Relaxed surfaces of Ba3Al6Si2O16 (C2)

Miller indices refer to the conventional cell with roughly a = 18.2 Å, b = 9.0 Å, c = 5.2 Å, beta = 106.2°. A slab's termination, or an adsorbate's site, needn't be the most stable one. Unless it was free, the lattice is the bulk crystal's, which may come from another functional.

A (100) slab (12 Al, 6 Ba, 32 O and 4 Si atoms), relaxed in r2SCAN with the first 27 atoms held:
54
Lattice="5.1667 0 0 0 8.981 0 0 0 31.9612" pbc="T T F"
O 0.042 3.11 12.477
Ba 2.626 4.492 12.477
O 2.626 8.328 12.477
Si 2.685 7.888 14.042
O 3.65 6.565 14.129
Al 0.04 3.129 14.209
O 0.739 4.722 14.583
O 1.223 7.517 14.64
O 3.512 3.114 14.664
O 3.274 0.138 14.919
Al 0.03 6.267 14.932
O 0.96 1.941 15.092
Al 2.668 1.743 15.325
O 4.818 6.326 16.637
Ba 2.518 4.669 16.795
Ba 0.108 0.178 16.896
O 2.974 1.835 17.055
Al 5.125 6.233 18.366
O 1.665 6.432 18.599
Al 2.596 1.777 18.759
O 4.518 4.628 18.772
O 4.281 7.604 19.027
O 1.886 0.231 19.108
O 1.403 3.026 19.051
Al 2.585 7.62 19.483
O 4.142 2.074 19.562
Si 5.107 3.398 19.65
O 2.183 1.858 7.892
Ba 0.153 0.171 8.157
O 0.525 6.403 8.258
Ba 2.505 4.675 8.355
Al 2.603 1.73 9.571
O 4.318 1.888 9.87
Al 0.061 6.27 9.932
O 1.979 0.131 10.059
O 1.776 3.102 10.332
O 4.538 4.689 10.272
O 4.01 7.479 10.307
Al 0.054 3.102 10.741
O 1.588 6.541 10.836
Si 2.559 7.866 10.92
O 0.068 3.875 21.197
O 2.564 7.556 21.212
Ba 5.113 8.928 21.251
Si 5.147 3.424 22.757
O 0.898 2.079 22.918
Al 2.473 7.564 22.961
O 3.627 3.04 23.105
O 3.091 0.218 23.24
Al 2.539 1.784 23.241
O 0.772 7.494 23.327
O 0.498 4.596 23.713
Al 5.003 6.163 23.757
O 3.36 6.394 23.844

A (11-1) slab (18 Al, 9 Ba, 48 O and 6 Si atoms), relaxed in r2SCAN with the first 27 atoms held:
81
Lattice="10.1463 0 0 -4.8776 8.9216 0 0 0 28.232" pbc="T T F"
Ba 1.293 2.227 12.378
Ba 0.028 8.775 12.391
O 8.844 1.08 12.517
O 4.008 2.524 12.468
Ba 7.671 4.337 12.542
O 0.588 6.176 12.539
O -3.412 7.19 12.68
Al 4.034 3.476 13.944
O 2.552 4.371 13.929
Al 1.053 5.238 13.933
Si 8.575 0.465 14.014
O -0.149 3.94 14.119
Si -3.726 7.847 14.131
O 2.25 8.662 14.113
O 5.551 4.308 14.153
O 2.054 0.284 14.307
O 4.864 8.289 14.292
O 8.59 1.677 15.093
O -0.266 8.612 15.211
O 3.826 2.4 15.345
O -3.367 6.738 15.258
O 1.092 6.212 15.393
Al 1.342 7.934 15.438
Al 3.265 0.765 15.503
Al -0.956 3.271 15.503
Al 6.266 5.074 15.534
O 7.792 4.258 15.854
Ba -1.652 6.293 8.069
Ba 6.696 2.547 8.241
O -1.165 3.756 8.15
O 5.886 5.146 8.231
O 2.496 8.34 8.204
O -2.352 8.746 8.217
Ba 5.179 8.812 8.169
O 1.256 2.098 9.327
Al 2.725 1.098 9.388
Al -0.258 2.985 9.416
O 3.62 6.258 9.418
Si 2.35 7.35 9.45
O 4.233 2.013 9.605
Si 5.158 5.685 9.564
O 0.965 6.468 9.593
O 8.788 1.606 9.757
O 5.974 7.054 10
O 5.292 4.532 10.733
O -1.55 6.39 10.798
O 2.384 8.272 10.839
O -0.136 3.989 10.889
Al 0.095 5.724 10.92
O 2.543 0.254 11.007
Al 4.897 2.835 10.982
Al -2.871 7.524 11.045
Al 7.851 0.978 11.051
O 6.491 2.083 11.316
Ba 6.231 2.075 16.453
Ba 2.566 4.433 16.774
Ba -1.212 6.6 16.799
O -0.012 3.285 17.005
O 5.372 4.656 16.988
O 1.775 8.419 17.085
O 2.815 0.401 17.17
O 3.7 6.477 17.976
Si -0.257 2.563 18.449
Al 5.177 5.7 18.429
Al 2.3 7.357 18.421
O 8.382 1.991 18.538
Si 2.353 1.008 18.6
O 0.764 1.319 18.619
O 0.994 6.137 18.617
O -3.469 6.565 18.726
O 3.098 2.446 18.845
O 5.786 1.855 19.334
Al 7.251 1.021 19.372
Al 4.581 3.01 19.491
O -0.008 3.652 19.628
O 4.822 4.625 19.774
Al 0.039 5.34 19.759
O 2.513 8.354 19.831
O -2.176 8.884 19.789
Al -2.431 7.206 19.878
O -1.207 6.212 20.489

A (010) slab (18 Al, 9 Ba, 48 O and 6 Si atoms), relaxed in r2SCAN with the first 27 atoms held:
81
Lattice="5.1667 0 0 0.0846 17.473 0 0 0 27.76" pbc="T T F"
Al 2.596 2.454 12.424
Al 2.668 5.889 12.391
Al 2.584 11.584 12.391
Al 2.656 15.019 12.424
O 2.974 4.159 12.483
O 2.277 13.314 12.483
O 0.96 6.121 12.589
O 4.291 11.352 12.589
O 4.142 1.651 12.722
O 1.109 15.822 12.722
O 1.403 2.163 13.674
O 3.849 15.31 13.674
O 3.512 6.55 13.762
Al 0.04 7.005 13.777
O 0.042 8.737 13.758
Al 5.211 10.468 13.777
O 1.74 10.923 13.762
Si 5.107 1.564 14.046
Si 0.144 15.909 14.046
O 0 0 14.486
Ba 2.626 8.737 15.139
O 4.518 2.441 15.276
Ba 2.518 4.419 15.316
Ba 2.733 13.054 15.316
O 0.733 15.032 15.276
O 0.739 6.631 15.369
O 4.512 10.842 15.369
O 1.69 2.393 7.95
O 4.958 4.653 7.931
O 0.293 12.82 7.931
O 3.562 15.08 7.95
Al 0.156 3.022 8.137
Al 5.096 14.451 8.137
O 3.524 7.191 8.295
O 1.728 10.282 8.295
Al 4.926 6.259 8.406
Al 0.326 11.214 8.406
O 4.289 2.219 9.226
O 0.962 15.254 9.226
Al 2.6 1.722 9.262
O 1.093 6.794 9.267
O 4.159 10.679 9.267
Al 2.652 15.751 9.262
O 2.583 0 9.373
Si 2.598 7.243 9.634
Si 2.654 10.23 9.634
O 2.626 8.737 10.255
Ba 0 0 10.72
O 3.23 6.206 10.719
O 2.021 11.267 10.719
O 1.901 2.167 10.839
O 3.35 15.306 10.839
Ba 0.088 4.179 11.272
Ba 5.163 13.294 11.272
Al 5.135 2.847 16.924
O 4.879 4.585 16.881
Al 5.138 6.314 16.914
Al 0.113 11.159 16.914
O 0.373 12.888 16.881
Al 0.116 14.626 16.924
O 1.685 2.562 16.952
O 3.567 14.911 16.952
O 3.571 7.107 17.082
O 1.68 10.366 17.082
O 1.153 6.701 18.115
O 4.098 10.772 18.115
O 4.238 2.167 18.215
O 1.013 15.306 18.215
Al 2.524 1.771 18.334
Al 2.728 15.702 18.334
O 2.583 0 18.371
Si 2.689 7.145 18.517
Si 2.563 10.328 18.517
O 2.626 8.737 18.951
Ba 0 0 19.535
O 3.221 6.061 19.556
O 2.03 11.412 19.556
O 1.659 2.296 19.753
Ba 0.708 4.563 19.756
Ba 4.544 12.91 19.756
O 3.592 15.177 19.753

A (021) slab (24 Al, 12 Ba, 64 O and 8 Si atoms), relaxed in r2SCAN with the first 41 atoms held:
108
Lattice="10.1679 0 0 3.5331 11.9757 0 0 0 28.9679" pbc="T T F"
O 5.305 7.677 12.076
Al 12.684 11.16 12.094
O 9.57 7.913 12.183
O 8.564 10.684 12.185
O 11.318 10.069 12.289
O 3.907 10.174 12.442
Si 10.329 6.509 12.559
O 3.674 1.555 12.764
Al 9.729 9.559 12.809
Ba 6.448 1.069 12.878
Si 7.671 4.933 13.069
O 9.194 5.499 13.14
O 8.997 0.423 13.297
O 2.849 4.234 13.5
Ba 6.166 11.156 13.625
O 11.474 6.729 13.687
Al 5.505 7.24 13.744
O 7.613 3.47 13.766
O 6.616 5.889 13.847
Al 2.852 2.551 13.954
O 1.356 1.738 14.265
Al 2.52 5.674 14.409
O 3.968 6.671 14.351
Al 10.044 0.906 14.605
Ba 12.674 9.089 14.635
O 9.722 9.648 14.558
O 5.927 8.585 14.811
Al 7.817 2.903 15.423
O 3.971 11.396 15.406
O 3.696 2.428 15.515
O 8.236 11.632 15.513
O 6.45 1.812 15.618
O 9.208 1.917 15.772
Si 8.995 10.228 15.889
Al 4.862 1.303 16.138
O 2.34 5.274 16.094
Ba 5.114 4.788 16.207
Si 6.337 8.652 16.398
O 7.86 9.218 16.469
O 7.663 4.142 16.626
O 11.683 7.953 16.829
O 4.242 6.183 7.605
O 2.968 3.169 8.125
O 8.137 0.442 8.223
Ba 5.762 1.362 8.183
Al 4.071 4.612 8.387
O 11.778 7.276 8.728
Al 3.393 7.14 8.79
O 5.699 4.047 8.913
O 10.533 1.763 8.967
O 10.926 4.301 8.985
Si 1.594 2.924 9.115
Ba 11.353 9.792 9.303
Si 9.012 1.183 9.375
O 8.814 9.688 9.539
Al 11.545 5.766 9.617
O 3.169 5.518 9.73
O 3.925 8.489 9.778
O 7.967 2.38 9.913
O 4.256 0.423 10.075
Al 6.711 3.534 10.288
Ba 7.636 7.599 10.254
O 9.132 0.007 10.541
O 2.36 2.642 10.533
Al 7.835 10.714 10.556
O 6.293 9.902 10.848
Al 3.804 1.818 11.038
O 5.387 2.691 11.108
O 10.922 5.966 11.195
Al 4.753 9.132 11.202
O 7.183 4.815 11.478
Ba 4.368 5.122 11.784
Ba 1.235 2.915 16.914
O 10.128 10.445 17.028
O 6.207 7.204 17.119
Al 4.192 10.987 17.071
O 5.333 9.67 17.177
Al 11.628 6.258 17.312
O 10.226 5.264 17.467
O 12.803 10.375 17.59
Ba 7.883 0.72 17.731
Al 11.363 9.382 17.744
O 4.9 1.426 17.911
Al 8.678 4.686 17.966
O 0.954 0.436 18.09
O 9.053 3.115 18.787
O 5.137 5.281 18.751
Al 6.38 6.534 18.777
O 2.383 6.115 18.856
O 3.224 3.239 18.951
Al 3.535 4.917 19.064
O 7.934 5.818 19.06
Si 4.08 1.856 19.248
O 11.103 9.242 19.454
Ba 3.903 8.759 19.63
Si 1.405 0.383 19.7
O 3.016 0.737 19.707
O 6.091 7.649 20.058
Al 9.367 2.484 20.319
O 4.568 10.969 20.334
O 10.53 11.946 20.307
O 0.652 1.648 20.446
O 5.136 2.16 20.456
Al 10.247 10.256 20.522
Al 6.639 1.522 20.89
Ba 8.238 7.459 21.181
O 8.016 2.391 21.357
O 9.249 9.559 21.644
